Relaxed structures from a DFT study of the gas-phase oxidative addition RhCp + SiH2Cl2 → Rh(SiH2Cl)CpCl

They can include metastable forms and fragments. Learned potentials proposed many of the starting structures.

A free molecule (5 C, 2 Cl, 7 H, 1 Rh and 1 Si atoms, singlet), relaxed in ωB97X-D3(BJ):
16
pbc="F F F"
Rh 0.249 -0.711 -0.254
C 0.864 -0.136 1.896
H 1.804 -0.432 2.359
C -0.354 -0.785 2.001
H -0.556 -1.691 2.573
C -1.309 -0.115 1.117
H -2.355 -0.396 0.987
C -0.687 1.027 0.562
H -1.149 1.768 -0.087
C 0.705 0.939 0.915
H 1.482 1.645 0.622
Cl 1.911 -1.902 -1.222
Si 0.037 -0.034 -2.448
H -0.236 -1.169 -3.36
H 1.199 0.754 -2.92
Cl -1.604 1.24 -2.742

The reactants' complex (5 C, 2 Cl, 7 H, 1 Rh and 1 Si atoms, triplet), relaxed in ωB97X-D3(BJ):
16
pbc="F F F"
Rh -0.55 0.254 0.814
C 0.327 -0.295 -1.229
H 0.877 -1.22 -1.396
C -1.086 -0.122 -1.369
H -1.795 -0.901 -1.648
C -1.4 1.232 -1.062
H -2.39 1.686 -1.102
C -0.171 1.902 -0.743
H -0.065 2.953 -0.478
C 0.891 0.963 -0.868
H 1.945 1.155 -0.674
Cl -0.497 -3.119 1.118
Si 0.518 -1.473 1.883
H 0.516 -1.734 3.336
H 0.395 0.364 2.119
Cl 2.486 -1.645 1.297
